Relaxed structures: R-3m KPrTe2(10-14) on R-3c Ga2O3(10-11)

2 cells of KPrTe2(10-14) on 4 of Ga2O3(10-11), with [1-210] along [10-1-2]; the film is strained by +2.6% and +1.6% in the plane and −0.5% along its normal. The learned potential PET-MAD placed the film on the substrate, for up to three pairs of terminations. DFT then relaxed up to 6 Å on each side of the interface, with the rest of the substrate held and the rest of the film rigid, and the same atoms of each slab alone.

The interface (72 Ga, 14 K, 108 O, 14 Pr and 28 Te atoms), relaxed in r2SCAN+rVV10:
236
Lattice="0 9.3991 0 -9.971 0 0 0 0 53.76" pbc="T T F"
O -8.932 4.528 6.511
O -3.947 4.528 6.511
O -6.44 9.228 6.511
O -1.454 9.228 6.511
Ga -7.424 3.928 7.254
Ga -2.439 3.928 7.254
Ga -9.917 8.627 7.254
Ga -4.932 8.627 7.254
O -6.186 2.564 7.363
O -1.2 2.564 7.363
O -8.678 7.264 7.363
O -3.693 7.264 7.363
Ga -7.179 0.969 7.718
Ga -2.193 0.969 7.718
Ga -9.672 5.668 7.718
Ga -4.686 5.668 7.718
O -9.009 0.725 8.002
O -4.024 0.725 8.002
O -6.516 5.424 8.002
O -1.531 5.424 8.002
O -8.264 3.15 8.817
O -3.278 3.15 8.817
O -5.771 7.849 8.817
O -0.786 7.849 8.817
Ga -9.944 2.318 8.916
Ga -4.958 2.318 8.916
Ga -7.451 7.018 8.916
Ga -2.466 7.018 8.916
O -6.39 0.952 9.481
O -1.404 0.952 9.481
O -8.883 5.652 9.481
O -3.897 5.652 9.481
Ga -7.482 4.293 10.065
Ga -2.497 4.293 10.065
Ga -4.99 8.993 10.065
Ga -0.004 8.993 10.065
O -5.724 3.575 10.257
O -0.738 3.575 10.257
O -8.216 8.275 10.257
O -3.231 8.275 10.257
O -9.195 1.322 10.724
O -4.209 1.322 10.724
O -6.702 6.022 10.724
O -1.716 6.022 10.724
Ga -7.471 0.604 11.079
Ga -2.485 0.604 11.079
Ga -9.963 5.304 11.079
Ga -4.978 5.304 11.079
O -8.486 3.942 11.6
O -3.5 3.942 11.6
O -5.993 8.642 11.6
O -1.008 8.642 11.6
Ga -4.986 2.582 11.974
Ga 0 2.582 11.974
Ga -7.478 7.282 11.974
Ga -2.493 7.282 11.974
O -6.722 1.837 12.349
O -1.736 1.837 12.349
O -9.215 6.537 12.349
O -4.229 6.537 12.349
O -5.742 4.328 12.788
O -0.756 4.328 12.788
O -8.235 9.028 12.788
O -3.249 9.028 12.788
Ga -7.478 3.583 13.164
Ga -2.493 3.583 13.164
Ga -4.986 8.283 13.164
Ga 0 8.283 13.164
O -8.991 2.238 13.596
O -4.005 2.238 13.596
O -6.498 6.938 13.596
O -1.513 6.938 13.596
Ga -7.478 0.894 14.029
Ga -2.493 0.894 14.029
Ga -4.986 5.593 14.029
Ga 0 5.593 14.029
O -5.742 0.149 14.404
O -0.756 0.149 14.404
O -8.235 4.848 14.404
O -3.249 4.848 14.404
O -6.722 2.64 14.843
O -1.736 2.64 14.843
O -9.215 7.339 14.843
O -4.229 7.339 14.843
Ga -4.986 1.895 15.219
Ga 0 1.895 15.219
Ga -7.478 6.594 15.219
Ga -2.493 6.594 15.219
O -8.458 0.55 15.651
O -3.473 0.55 15.651
O -5.966 5.249 15.651
O -0.98 5.249 15.651
Ga -7.478 3.905 16.084
Ga -2.493 3.905 16.084
Ga -4.986 8.604 16.084
Ga 0 8.604 16.084
O -9.215 3.159 16.459
O -4.229 3.159 16.459
O -6.722 7.859 16.459
O -1.736 7.859 16.459
O -5.742 0.951 16.898
O -0.756 0.951 16.898
O -8.235 5.65 16.898
O -3.249 5.65 16.898
Ga -7.478 0.206 17.274
Ga -2.493 0.206 17.274
Ga -4.986 4.905 17.274
Ga 0 4.905 17.274
O -6.498 3.561 17.706
O -1.513 3.561 17.706
O -8.991 8.26 17.706
O -4.005 8.26 17.706
Ga -4.986 2.216 18.139
Ga 0 2.216 18.139
Ga -7.478 6.915 18.139
Ga -2.493 6.915 18.139
O -8.235 1.471 18.514
O -3.249 1.471 18.514
O -5.742 6.17 18.514
O -0.756 6.17 18.514
O -9.215 3.962 18.953
O -4.229 3.962 18.953
O -6.722 8.661 18.953
O -1.736 8.661 18.953
Ga -2.496 3.201 19.319
Ga -4.993 7.917 19.322
Ga -0.006 7.929 19.311
Ga -7.465 3.235 19.361
O -0.995 1.875 19.748
O -3.487 6.533 19.749
O -8.462 6.581 19.739
O -5.972 1.89 19.752
Ga -7.5 0.54 20.16
Ga -2.524 0.519 20.186
Ga -9.922 5.247 20.191
Ga -4.981 5.195 20.215
O -9.247 9.207 20.525
O -4.238 9.172 20.538
O -6.7 4.485 20.616
O -1.666 4.484 20.555
O -8.278 2.292 21.049
O -3.234 2.289 21.034
O -5.734 6.9 21.028
O -0.769 6.93 20.991
Ga -0.032 1.455 21.35
Ga -2.502 6.272 21.343
Ga -4.978 1.502 21.368
Ga -7.493 6.285 21.363
O -6.491 0.135 21.709
O -1.583 0.099 21.781
O -8.887 4.971 21.843
O -3.84 4.78 21.867
Ga -2.248 3.616 22.16
Ga -5.046 8.166 22.302
Ga -0.072 8.194 22.272
Ga -7.5 3.518 22.352
O -3.343 7.392 22.548
O -8.306 7.541 22.506
O -5.814 2.697 22.606
O -0.902 2.515 22.676
O -9.26 0.531 23.063
O -4.287 0.531 23.059
O -6.497 5.108 23.263
O -1.475 5.149 23.284
Ga -2.59 9.007 23.349
Ga -7.497 9.14 23.256
Ga -4.767 4.447 23.486
Ga -9.596 5.097 23.626
O -6.117 7.874 23.839
O -1.055 7.878 23.802
O -8.669 3.415 23.939
Ga -5.406 1.598 24.249
Ga -9.809 1.961 24.155
Ga -2.33 6.597 24.521
O -7.078 0.96 24.553
O -4.254 2.999 24.587
Ga -6.909 6.379 24.575
O -3.834 5.5 24.726
O -8.688 6.079 24.873
O -3.219 8.346 24.982
Te -1.091 1.724 26.384
Pr -3.607 4.067 26.596
K -8.579 8.63 26.607
K -8.406 4.012 26.786
Te -1.323 6.245 26.998
Te -5.924 6.375 27.087
Pr -3.54 8.653 27.092
Te -5.626 1.606 27.247
Te -3.554 4.035 30.061
K -0.757 1.68 30.23
K -0.78 6.334 30.348
Te -3.515 8.663 30.313
Pr -5.714 1.667 30.361
Te -7.999 3.986 30.43
Pr -5.794 6.328 30.375
Te -7.996 8.706 30.422
Te -5.77 1.657 33.519
Te -5.77 6.357 33.519
Pr -8.028 3.989 33.644
K -3.046 3.982 33.646
Pr -8.028 8.689 33.644
K -3.046 8.682 33.646
Te -0.316 1.614 33.771
Te -0.316 6.313 33.771
Te -8.029 4.007 36.85
Te -8.029 8.707 36.85
K -5.305 1.633 36.977
Pr -0.315 1.64 36.974
K -5.305 6.332 36.977
Pr -0.315 6.339 36.974
Te -2.575 3.963 37.102
Te -2.575 8.663 37.102
Te -0.316 1.657 40.181
Te -0.316 6.357 40.181
K -7.564 3.982 40.307
Pr -2.574 3.989 40.305
K -7.564 8.682 40.307
Pr -2.574 8.689 40.305
Te -4.833 1.614 40.433
Te -4.833 6.313 40.433
Te -2.643 3.974 43.554
Te -2.643 8.674 43.554
K -9.892 1.627 43.682
Pr -4.876 1.625 43.679
Te -7.154 3.973 43.697
K -9.892 6.327 43.682
Pr -4.876 6.325 43.679
Te -7.154 8.673 43.697
Pr -7.326 3.973 46.815
Pr -7.326 8.672 46.815
Te -5.045 1.624 46.898
Te -5.045 6.323 46.898
K -2.213 3.972 47.041
K -2.213 8.672 47.041
Te -9.424 1.625 47.172
Te -9.424 6.325 47.172

The strained slab of R-3m KPrTe2(10-14) alone (14 K, 14 Pr and 28 Te atoms), relaxed in r2SCAN+rVV10:
56
Lattice="0 9.3991 0 -9.971 0 0 0 0 33.6" pbc="T T F"
Te -1.381 1.754 6.638
Te -1.382 6.453 6.638
K -8.565 4.101 6.71
K -8.566 8.801 6.712
Te -5.723 1.753 6.91
Te -5.723 6.454 6.91
Pr -3.465 4.104 7.049
Pr -3.464 8.804 7.05
Pr -5.926 1.751 10.11
K -0.879 1.75 10.107
Te -3.654 4.102 10.113
K -0.878 6.449 10.107
Pr -5.927 6.451 10.11
Te -3.653 8.801 10.113
Te -8.131 4.101 10.237
Te -8.131 8.801 10.237
Te -5.934 1.762 13.341
Te -5.934 6.461 13.341
Pr -8.191 4.094 13.465
K -3.21 4.087 13.467
Pr -8.191 8.793 13.465
K -3.21 8.786 13.467
Te -0.48 1.718 13.592
Te -0.48 6.418 13.592
Te -8.192 4.111 16.671
Te -8.192 8.811 16.671
K -5.469 1.737 16.798
Pr -0.479 1.744 16.796
K -5.469 6.437 16.798
Pr -0.479 6.444 16.796
Te -2.738 4.068 16.923
Te -2.738 8.767 16.923
Te -0.48 1.762 20.002
Te -0.48 6.461 20.002
K -7.728 4.087 20.128
Pr -2.738 4.094 20.126
K -7.728 8.786 20.128
Pr -2.738 8.793 20.126
Te -4.997 1.718 20.254
Te -4.997 6.418 20.254
Te -2.806 4.079 23.375
Te -2.806 8.778 23.375
Pr -5.04 1.73 23.5
K -0.085 1.732 23.503
Te -7.318 4.078 23.519
Pr -5.04 6.429 23.5
K -0.085 6.431 23.503
Te -7.318 8.777 23.519
Pr -7.49 4.077 26.636
Pr -7.49 8.777 26.636
Te -5.208 1.728 26.719
Te -5.208 6.428 26.719
K -2.377 4.076 26.862
K -2.377 8.776 26.862
Te -9.588 1.73 26.994
Te -9.588 6.429 26.994
